Relaxed structures from a DFT study of the reaction O-H* + Ti(OiPr)4 → O-Ti(OiPr)3* + iPrOH (first ligand exchange) on amorphous HfO2 with 6.7 OH per nm²

They can include metastable forms and reference structures, such as a clean host or a free molecule. Learned potentials proposed many of the starting structures, and made any amorphous part.

A slab (C9H34Hf28O66Ti), relaxed in r2SCAN+rVV10 with the first 49 atoms held:
138
Lattice="11.0452 0 0 -0.3012 10.8186 0 0 0 32.5" pbc="T T F"
H 3.936 6.808 6
O 4.147 7.473 6.655
H 0.503 1.544 7.021
H 2.618 3.776 7.005
O 1.034 0.885 7.479
O 1.971 3.436 7.627
H 6.892 8.544 7.691
O 1.544 9.102 7.869
O 9.528 8.735 8.066
Hf 3.057 7.979 8.209
H 4.377 10.627 8.22
O 2.018 6.307 8.3
O 4.565 9.685 8.312
O 6.901 8.257 8.61
Hf -0.088 9.996 8.559
O 10.165 4.413 8.75
Hf 2.333 1.742 8.914
O 4.261 1.958 8.916
Hf 1.026 4.792 8.981
H 6.879 6.044 8.958
O 9.872 0.572 9.287
O 6.962 5.309 9.578
O 7.571 2.533 9.751
Hf 8.725 8.243 9.782
O 1.72 0.124 9.932
Hf 5.617 9.168 10.042
O 1.548 3.061 10.13
Hf 8.717 4.309 10.109
O 3.958 7.954 10.117
Hf 5.618 2.347 10.356
O 9.403 6.454 10.389
O 10.53 9.066 10.431
O 5.564 0.263 10.567
Hf 8.797 1.012 10.78
O 7.66 9.826 10.836
O 0.983 5.385 10.872
O 5.046 4.194 10.951
O 6.887 7.56 10.973
O 9.74 2.813 11.216
Hf 6.206 5.764 11.69
O 1.466 8.172 11.661
Hf 0.733 10.249 11.7
Hf -0.152 6.857 11.828
Hf 0.517 3.438 11.92
O 7.726 4.499 11.956
O 4.279 2.079 12.061
O 6.846 1.814 12.203
Hf 3.387 7.977 12.179
O 5.192 9.052 12.168
O 9.949 0.163 12.269
O 0.979 1.47 12.336
O 4.176 6.116 12.322
O 2.797 10.183 12.543
Hf 5.148 0.3 12.632
O 10.317 5.038 12.651
Hf 7.386 8.71 12.74
Hf 4.039 4.017 12.771
O 9.41 8.091 12.782
O 2.106 3.858 13.133
O 6.713 6.902 13.465
O 6.693 10.466 13.493
Hf 7.468 3.126 13.602
O 5.77 4.244 13.641
O 0.455 9.897 13.725
O 0.395 6.878 13.939
Hf 10.792 1.059 13.988
O -0.028 3.142 14.224
O 3.074 8.129 14.224
O 8.873 1.745 14.264
O 4.437 0.149 14.53
O 8.217 4.755 14.718
Hf 10.189 5.093 14.668
Hf 10.17 8.569 14.736
O 7.965 8.765 14.818
Hf 2.253 10.096 14.758
H 5.796 4.861 15.025
O 3.249 5.167 14.975
Hf 7.933 0.133 15.142
O 1.596 1.203 15.063
O 6.589 1.865 15.129
Hf 1.917 3.284 15.118
O 3.922 2.812 15.31
Hf 2.005 6.835 15.328
Hf 7.396 6.704 15.352
O 9.649 10.512 15.39
O 9.436 6.833 15.633
O 0.842 5.113 15.786
O 5.882 5.299 15.941
O 1.037 8.619 15.856
Hf 4.964 1.269 16.112
H 8.039 3.527 16.62
O 3.129 10.637 16.709
O 6.245 10.626 16.674
Hf 4.136 4.581 16.816
O 9.993 4.018 16.853
O 6.537 7.766 16.853
H 6.168 9.667 16.886
O 3.177 6.557 17.071
H 9.429 1.49 17.19
O 2.215 3.692 17.185
H 5.84 7.314 17.339
C 8.767 3.531 17.434
H 2.539 10.669 17.468
O 4.964 2.693 17.643
Ti 0.576 4.514 17.744
C 8.929 2.111 17.942
H 2.851 6.794 17.943
H 9.754 7.979 18.026
H 8.216 5.508 18.11
H 7.95 1.679 18.164
O 0.625 6.223 18.306
H 5.228 2.887 18.547
C 8.282 4.49 18.506
H 0.673 0.963 18.556
H 2.299 1.67 18.587
O 4.691 5.012 18.709
H 1.111 8.157 18.652
H 9.534 2.076 18.849
H 7.285 4.213 18.855
C 0.475 7.379 19.105
C 10.083 7.862 19.059
C 1.467 1.334 19.208
O 0.452 3.525 19.241
H 4.655 5.843 19.182
H 8.969 4.498 19.357
H 9.423 7.143 19.549
H 9.99 8.824 19.568
H 1.8 0.517 19.855
C 0.979 2.502 20.058
H 2.893 3.462 20.264
H 1.981 6.724 20.517
C 0.948 7.08 20.517
H 0.162 2.159 20.709
C 2.095 3.085 20.91
H 0.323 6.301 20.959
H 0.887 7.974 21.141
H 1.721 3.911 21.516
H 2.509 2.325 21.577

A slab (C9H34Hf28O66Ti), relaxed in r2SCAN+rVV10 with the first 49 atoms held:
138
Lattice="11.0452 0 0 -0.3012 10.8186 0 0 0 32.5" pbc="T T F"
H 3.936 6.808 6
O 4.146 7.474 6.655
H 0.503 1.544 7.021
H 2.618 3.776 7.006
O 1.034 0.885 7.479
O 1.971 3.436 7.627
H 6.892 8.544 7.691
O 1.544 9.102 7.87
O 9.528 8.735 8.066
Hf 3.057 7.979 8.209
H 4.377 10.627 8.22
O 2.018 6.307 8.3
O 4.565 9.685 8.312
O 6.901 8.256 8.61
Hf -0.088 9.996 8.558
O 10.165 4.413 8.75
Hf 2.333 1.742 8.914
O 4.261 1.958 8.916
Hf 1.026 4.792 8.981
H 6.879 6.044 8.958
O 9.872 0.572 9.287
O 6.962 5.309 9.578
O 7.57 2.533 9.751
Hf 8.725 8.243 9.782
O 1.72 0.124 9.932
Hf 5.617 9.168 10.042
O 1.548 3.061 10.13
Hf 8.717 4.309 10.109
O 3.958 7.954 10.117
Hf 5.618 2.347 10.356
O 9.403 6.454 10.39
O 10.53 9.066 10.431
O 5.564 0.263 10.567
Hf 8.797 1.012 10.78
O 7.66 9.826 10.836
O 0.983 5.385 10.872
O 5.046 4.194 10.951
O 6.887 7.56 10.973
O 9.74 2.813 11.216
Hf 6.206 5.764 11.69
O 1.466 8.172 11.661
Hf 0.732 10.249 11.7
Hf -0.152 6.857 11.828
Hf 0.517 3.438 11.92
O 7.726 4.499 11.956
O 4.279 2.08 12.061
O 6.846 1.814 12.203
Hf 3.387 7.977 12.179
O 5.192 9.052 12.168
O 9.961 0.166 12.261
O 0.982 1.477 12.334
O 4.172 6.117 12.326
Hf 5.176 0.305 12.633
O 10.287 5.037 12.585
O 2.796 10.175 12.557
Hf 4.014 4.006 12.75
O 9.407 8.106 12.795
Hf 7.381 8.664 12.767
O 2.081 3.854 13.148
O 6.771 6.856 13.491
O 6.704 10.446 13.495
Hf 7.477 3.145 13.61
O 5.762 4.245 13.582
O 0.453 9.91 13.725
O 0.414 6.865 13.897
Hf 10.787 1.068 13.981
O -0.079 3.159 14.222
O 8.858 1.737 14.255
O 3.044 8.106 14.26
O 4.451 0.137 14.528
Hf 10.214 5.162 14.566
Hf 10.163 8.608 14.742
Hf 2.254 10.088 14.742
O 8.267 4.715 14.816
H 5.719 4.967 14.824
O 7.932 8.755 14.893
O 3.167 5.171 14.975
Hf 7.915 0.149 15.138
O 1.57 1.229 15.059
O 6.559 1.879 15.08
Hf 1.841 3.329 15.149
O 3.891 2.858 15.297
Hf 1.932 6.792 15.379
O 9.627 10.53 15.385
Hf 7.43 6.703 15.489
O 9.487 6.856 15.559
O 0.729 5.056 15.823
O 5.788 5.379 15.756
O 0.995 8.617 15.853
Hf 4.931 1.331 16.08
H 5.172 7.975 16.438
O 3.106 10.69 16.679
O 6.262 10.749 16.729
Hf 4.175 4.628 16.753
O 6.073 7.881 16.776
H 6.143 9.812 16.979
O 3.031 6.457 17.145
O 2.327 3.597 17.237
H 9.315 5.064 17.185
H 2.508 10.739 17.43
O 5.014 2.77 17.606
H 1.66 4.187 17.607
O 7.719 6.278 17.583
H 3.337 7.004 17.904
H 7.585 3.652 18.082
C 8.777 5.435 18.065
H 10.174 7.05 18.275
H 5.501 2.951 18.413
O 5.125 5.311 18.43
H 4.413 9.858 18.538
Ti 6.005 6.817 18.582
H 2.1 8.912 18.557
C 8.216 4.214 18.774
C 9.755 6.25 18.888
O 4.478 7.857 18.962
H 9.032 3.565 19.102
H 10.577 5.619 19.236
C 4.111 9.168 19.339
C 2.596 9.223 19.481
H 7.626 4.497 19.646
H 2.264 10.234 19.734
H 9.254 6.688 19.751
O 6.845 6.963 20.186
H 2.273 8.552 20.281
H 5.893 9.514 20.515
C 4.809 9.585 20.622
H 4.552 10.616 20.876
H 5.754 4.765 21.333
H 4.575 6.079 21.276
H 4.498 8.939 21.447
C 6.615 6.73 21.564
H 8.236 5.32 21.807
C 5.486 5.732 21.765
H 6.321 7.69 22.009
H 8.699 7.009 22.065
C 7.908 6.275 22.222
H 5.285 5.592 22.829
H 7.76 6.151 23.297

A slab (C9H34Hf28O66Ti), relaxed in r2SCAN+rVV10 with the first 49 atoms held:
138
Lattice="11.0452 0 0 -0.3012 10.8186 0 0 0 32.5" pbc="T T F"
H 3.936 6.808 6
O 4.146 7.474 6.655
H 0.503 1.544 7.021
H 2.618 3.776 7.006
O 1.034 0.885 7.479
O 1.971 3.436 7.627
H 6.892 8.544 7.691
O 1.544 9.102 7.87
O 9.528 8.735 8.066
Hf 3.057 7.979 8.209
H 4.377 10.627 8.22
O 2.018 6.307 8.3
O 4.565 9.685 8.312
O 6.901 8.256 8.61
Hf -0.088 9.996 8.558
O 10.165 4.413 8.75
Hf 2.333 1.742 8.914
O 4.261 1.958 8.916
Hf 1.026 4.792 8.981
H 6.879 6.044 8.958
O 9.872 0.572 9.287
O 6.962 5.309 9.578
O 7.57 2.533 9.751
Hf 8.725 8.243 9.782
O 1.72 0.124 9.932
Hf 5.617 9.168 10.042
O 1.548 3.061 10.13
Hf 8.717 4.309 10.109
O 3.958 7.954 10.117
Hf 5.618 2.347 10.356
O 9.403 6.454 10.39
O 10.53 9.066 10.431
O 5.564 0.263 10.567
Hf 8.797 1.012 10.78
O 7.66 9.826 10.836
O 0.983 5.385 10.872
O 5.046 4.194 10.951
O 6.887 7.56 10.973
O 9.74 2.813 11.216
Hf 6.206 5.764 11.69
O 1.466 8.172 11.661
Hf 0.732 10.249 11.7
Hf -0.152 6.857 11.828
Hf 0.517 3.438 11.92
O 7.726 4.499 11.956
O 4.279 2.08 12.061
O 6.846 1.814 12.203
Hf 3.387 7.977 12.179
O 5.192 9.052 12.168
O 9.955 0.178 12.264
O 0.989 1.486 12.349
O 4.182 6.126 12.342
Hf 5.16 0.304 12.644
O 10.286 5.044 12.589
O 2.787 10.194 12.558
Hf 7.387 8.7 12.748
Hf 4.036 3.968 12.815
O 9.403 8.109 12.814
O 2.072 3.979 13.149
O 6.776 6.877 13.453
O 6.71 10.461 13.49
Hf 7.489 3.137 13.578
O 5.812 4.308 13.586
O 0.441 9.915 13.731
O 0.394 6.869 13.917
Hf 10.776 1.067 13.994
O -0.064 3.159 14.197
O 8.856 1.747 14.307
O 3.006 8.124 14.251
O 4.477 0.063 14.546
Hf 10.262 5.152 14.574
O 8.302 4.714 14.807
Hf 10.159 8.61 14.764
Hf 2.252 10.093 14.76
O 3.87 2.812 14.929
H 5.751 4.946 14.867
O 7.895 8.736 14.902
O 6.508 1.892 14.965
O 1.536 1.237 15.083
Hf 1.883 3.324 15.115
O 3.245 5.265 15.058
Hf 7.874 0.162 15.162
Hf 7.475 6.625 15.327
Hf 1.925 6.81 15.386
O 9.591 10.519 15.394
O 9.497 6.834 15.62
O 0.773 5.024 15.816
O 5.857 5.408 15.784
O 0.982 8.647 15.859
Hf 4.879 1.432 15.99
O 3.378 0.013 16.69
O 6.543 0.141 16.763
Hf 4.201 4.902 16.868
O 2.499 3.561 17.178
O 2.829 6.522 17.24
O 6.896 7.41 17.176
H 7.288 8.287 17.284
H 2.747 0.175 17.397
O 5.088 2.991 17.445
H 6.193 10.293 17.517
H 1.783 4.049 17.605
H 5.87 3.088 17.996
H 3.08 7.148 17.969
H 9.049 9.174 18.069
H 1.708 9.184 18.244
O 5.147 5.795 18.36
O 6.426 9.324 18.809
Ti 5.694 7.46 18.864
H 7.928 0.141 18.998
O 3.941 8.077 19.03
C 8.836 9.204 19.143
H 3.87 10.109 19.241
C 1.884 9.26 19.319
C 7.54 9.952 19.437
H 8.779 8.179 19.516
H 9.686 9.7 19.62
C 3.368 9.221 19.653
H 1.435 10.185 19.69
H 1.371 8.421 19.799
O 6.439 7.017 20.443
H 6.624 4.982 20.524
C 7.309 10.114 20.931
H 6.401 10.693 21.111
H 4.325 5.615 21.187
C 6.467 5.824 21.213
C 3.599 9.163 21.153
H 4.662 9.082 21.378
H 7.201 9.136 21.402
H 8.149 10.636 21.392
H 8.57 6.06 21.647
H 3.09 8.292 21.573
H 3.207 10.061 21.637
C 5.134 5.645 21.918
C 7.632 5.915 22.184
H 5.124 4.715 22.491
H 4.958 6.478 22.602
H 7.708 5.005 22.781
H 7.487 6.76 22.861
